Relaxed structures from a DFT study of a regular Hf-O bond near the interface of amorphous HfO2 on amorphous In3GaZn2O8

They can include metastable forms and reference structures, such as a clean host or a free molecule. Learned potentials proposed many of the starting structures, and made any amorphous part.

A reaction's end (Ga10H2Hf40In30O160Zn20), relaxed in HSE06:
262
Lattice="11 0 0 0 11 0 0 0 26.6804" pbc="T T T"
O 4.345 5.786 0.324
In 1.72 9.244 0.269
O 5.044 0.042 0.54
O 3.481 8.29 0.715
Ga 0.828 4.08 0.755
O 10.505 5.396 0.917
In 9.64 1.829 0.959
Zn 5.057 1.9 1.119
O 0.413 7.783 1.115
O 7.034 5.315 1.419
Zn 6.902 7.401 1.417
O 7.428 9.676 1.461
O 8.857 7.361 1.556
In 9.603 9.403 1.792
In 1.891 0.947 1.939
O 0.594 2.594 1.91
O 0.687 10.217 1.892
O 1.939 5.071 1.965
In 4.846 9.525 1.959
In 3.659 6.532 2.105
Zn 7.208 0.426 2.283
O 3.548 2.161 2.434
Zn 5.942 4.145 2.442
In 8.894 5.279 2.352
Ga 0.732 6.463 2.403
O 9.223 0.418 2.482
O 6.442 2.297 2.516
O 5.378 7.633 2.75
O 9.165 3.217 2.768
O 3.101 10.411 2.915
Zn 3.021 3.827 3.278
O 2.115 7.369 3.26
O 4.603 5.045 3.437
O 5.762 10.718 3.535
O 10.485 5.988 3.653
In 1.51 9.257 3.685
Zn 4.202 0.849 3.837
O 10.236 9.105 3.879
Zn 7.76 2.448 3.981
In 10.992 3.357 4
O 7.882 5.639 4.235
O 0.634 1.285 4.296
In 9.912 0.123 4.522
In 5.753 6.596 4.66
In 9.215 7.397 4.67
O 1.835 4.003 4.753
O 7.261 8.117 4.853
O 7.987 0.695 4.957
In 6.612 9.955 5.312
O 3.435 1.315 5.485
O 9.788 3.696 5.628
O 3.806 6.91 5.646
O 7.051 3.111 5.688
O 1.814 9.296 5.728
Ga 8.073 4.67 5.854
In 1.499 1.106 6.234
In 2.577 5.275 6.216
O 4.711 9.71 6.292
O 6.309 5.545 6.354
O 10.629 0.005 6.515
Ga 3.325 8.47 6.488
O 9.88 7.906 6.552
Ga 4.222 0.4 6.889
Zn 5.487 3.615 6.855
In 7.579 1.437 6.982
Zn 0.298 9.146 6.976
O 7.389 10.368 7.201
O 5.516 1.582 7.374
O 3.817 4.274 7.478
O 8.799 5.303 7.454
O 0.996 5.516 7.481
In 10.559 3.966 7.65
O 2.7 0.263 7.886
O 0.832 2.241 7.893
Ga 9.133 7.032 7.947
O 9.073 2.311 8.05
Zn 6.356 6.068 8.186
O 2.802 8.095 8.212
In 10.281 0.563 8.538
O 7.531 7.551 8.746
O 6.318 4.095 8.781
O 0.439 9.744 8.862
Zn 1.46 6.705 8.985
In 6.978 9.614 9.062
Zn 2.133 1.908 9.306
O 10.37 7.023 9.312
Zn 5.368 1.31 9.391
In 4.306 4.462 9.525
In 2.581 9.748 9.507
O 4.979 10.377 9.556
O 7.239 1.323 9.655
In 8.006 3.398 9.722
O 8.984 10.042 9.698
O 10.015 4.253 9.769
O 3.953 2.461 9.865
O 5.292 6.415 9.855
O 2.665 5.62 10.232
Ga 10.459 8.798 10.271
O 10.386 1.182 10.487
O 2.306 0.432 10.694
O 1.354 7.981 10.655
Ga 9.785 5.924 10.806
In 8.442 0.585 11.148
In 7.026 7.088 11.084
In 3.781 7.153 11.117
O 1.627 2.939 11.17
O 8.002 5.28 11.17
O 6.61 9.097 11.15
O 9.169 7.695 11.399
In 10.588 3.022 11.509
O 3.535 9.12 11.537
Ga 5.11 10.123 11.529
O 8.504 2.713 11.74
Zn 0.74 0.36 11.779
In 3.491 1.906 11.906
O 10.854 9.656 12.012
O 4.032 4.03 12.113
In 2.028 4.757 12.088
O 5.323 0.881 12.203
O 10.868 5.179 12.153
O 5.388 6.727 12.555
In 1.372 8.292 12.726
Zn 8.025 4.205 12.896
O 7.939 10.915 12.979
O 10.824 1.489 13.109
O 2.628 6.549 13.138
Ga 4.974 5.061 13.26
In 9.227 8.828 13.251
O 2.55 0.979 13.558
O 5.165 9.843 13.664
O 6.384 4.061 13.826
O 10.8 7.399 13.799
O 1.234 3.892 13.954
O 7.718 7.623 13.967
Zn 5.88 8.054 13.979
Hf 6.26 0.454 14.177
Zn 9.413 0.895 14.251
Zn 3.321 10.357 14.331
O 9.177 4.575 14.413
Hf 10.979 5.533 14.357
O 2.264 8.723 14.621
H 9.679 9.901 14.629
Hf 1.123 2.014 14.685
O 4.31 5.273 14.995
O 5.155 1.947 15.125
H 10.876 10.424 15.119
Hf 3.149 6.968 15.301
O 7.942 0.612 15.37
Zn 8.254 6.693 15.52
O 0.66 10.88 15.492
O 10.336 2.355 15.585
O 4.909 7.943 15.678
Hf 5.786 3.908 15.801
O 1.506 5.891 15.802
O 2.404 2.293 16.239
O 10.007 5.94 16.228
O 5.828 10.751 16.188
O 3.159 10.664 16.319
Hf 9.252 3.842 16.421
O 6.92 5.477 16.387
O 7.443 2.866 16.473
Hf 4.341 1.187 16.865
Hf 1.535 9.606 16.86
O 7.67 7.957 17.028
Hf 5.826 8.932 17.189
Hf 7.791 0.94 17.311
O 2.528 7.803 17.261
O 4.567 3.407 17.352
O 10.845 8.267 17.407
O 0.163 4.083 17.549
Hf 0.628 6.347 17.606
O 9.487 10.705 17.659
Hf 2.073 3.297 17.901
O 9.267 2.098 18.236
O 8.678 4.684 18.199
O 5.95 1.279 18.329
Hf 7.111 6.029 18.34
Hf 9.066 8.824 18.321
O 5.361 7.403 18.46
O 7.235 10.033 18.516
O 4.514 9.888 18.55
O 1.344 10.628 18.556
O 3.379 1.86 18.7
O 2.175 5.181 18.694
O 0.921 2.128 19.111
Hf 10.501 0.581 19.234
O 6.008 4.792 19.285
Hf 10.078 3.688 19.418
Hf 5.253 2.997 19.458
O 10.719 5.886 19.493
O 8.382 7.21 19.484
Hf 3.713 8.145 19.478
O 1.589 7.753 19.804
O 10.048 9.505 19.984
Hf 5.915 10.704 20.029
Hf 2.519 0.689 20.137
O 6.845 2.447 20.514
Hf 1.561 5.793 20.624
O 4.541 1.038 20.75
O 9.845 1.957 20.692
O 8.735 4.512 20.713
O 3.681 6.507 20.652
O 2.754 9.747 20.808
O 5.091 9.021 20.935
O 0.645 0.211 21.022
O 0.504 4 21.025
Hf 9.325 6.352 21.126
O 4.332 3.69 21.166
Hf 0.733 9.094 21.2
O 7.337 10.635 21.382
O 2.316 1.948 21.744
O 0.126 6.991 21.871
Hf 7.515 3.498 21.994
Hf 0.324 2.166 22.084
O 8.066 7.609 22.095
Hf 4.411 5.494 22.262
O 6.431 5.215 22.388
O 2.272 5.645 22.53
Hf 3.909 9.165 22.636
Hf 4.176 2.158 22.672
Hf 8.231 9.522 22.661
O 1.975 8.572 22.846
O 10.244 9.405 22.798
O 4.223 0.058 23.145
O 8.878 5.358 23.065
O 6.217 2.37 23.259
O 8.922 2.618 23.271
O 4.796 7.383 23.281
O 0.61 0.689 23.726
O 4.048 4.048 23.652
O 0.44 3.264 23.822
Hf 7.29 6.586 23.799
Hf 1.36 6.868 23.819
O 8.632 10.912 24.244
O 7.301 8.645 24.258
O 3.224 1.84 24.584
Hf 9.729 4.224 24.553
Hf 7.557 1.702 24.668
Hf 10.529 10.256 24.69
O 6.151 0.203 24.949
O 10.95 5.917 24.911
O 3.763 9.22 24.859
O 5.774 5.815 24.997
O 2.822 6.311 25.041
O 0.6 8.513 25.244
Hf 4.14 0.137 25.288
Hf 1.176 1.911 25.264
O 8.041 3.514 25.468
O 8.439 6.242 25.471
Hf 3.848 4.344 25.617
Hf 4.503 7.399 25.589
Hf 7.314 9.898 26.069
O 10.854 0.581 26.192
O 10.595 3.129 26.207
O 9.312 9.158 26.213
O 2.162 3.521 26.287
Zn 6.765 4.687 26.301
O 5.269 3.204 26.417
Hf 10.04 7.119 26.363
O 2.38 0.299 26.512
O 6.056 8.314 26.546
O 7.966 0.972 26.624
